Relaxed crystal structures

Ba3Sc(BO3)3 (R-3), relaxed in r2SCAN:
{"group": "R-3", "cell": {"a": 12.738, "c": 9.37}, "sites": [["Ba", "18f", 0.0393, 0.4711, 0.3061], ["Sc", "3a", 0, 0, 0], ["Sc", "3b", 0, 0, 0.5], ["B", "18f", 0.0554, 0.1852, 0.2339], ["O", "18f", 0.0119, 0.2589, 0.19], ["O", "18f", 0.0336, 0.8857, 0.1392], ["O", "18f", 0.0498, 0.1557, 0.3775]]}

Sr3Y(BO3)3 (R-3), relaxed in r2SCAN:
{"group": "R-3", "cell": {"a": 12.372, "c": 9.382}, "sites": [["Sr", "18f", 0.0418, 0.4647, 0.3132], ["Y", "3a", 0, 0, 0], ["Y", "3b", 0, 0, 0.5], ["B", "18f", 0.0561, 0.2013, 0.2378], ["O", "18f", 0.0068, 0.7408, 0.8072], ["O", "18f", 0.0465, 0.8797, 0.1443], ["O", "18f", 0.0584, 0.1763, 0.3816]]}

Ra3Y(BO3)3 (R-3), relaxed in r2SCAN:
{"group": "R-3", "cell": {"a": 13.236, "c": 9.665}, "sites": [["Ra", "18f", 0.0396, 0.4683, 0.3074], ["Y", "3a", 0, 0, 0], ["Y", "3b", 0, 0, 0.5], ["B", "18f", 0.0559, 0.1899, 0.2362], ["O", "18f", 0.01, 0.2569, 0.1915], ["O", "18f", 0.0408, 0.8868, 0.145], ["O", "18f", 0.051, 0.1618, 0.3757]]}

Ca3Sc(BO3)3 (R-3), relaxed in r2SCAN:
{"group": "R-3", "cell": {"a": 11.833, "c": 9.175}, "sites": [["Ca", "18f", 0.033, 0.448, 0.3291], ["Sc", "3a", 0, 0, 0], ["Sc", "3b", 0, 0, 0.5], ["B", "18f", 0.0536, 0.1975, 0.2438], ["O", "18f", -0.0282, 0.2463, 0.2228], ["O", "18f", 0.0591, 0.8886, 0.1287], ["O", "18f", 0.0825, 0.1755, 0.3832]]}
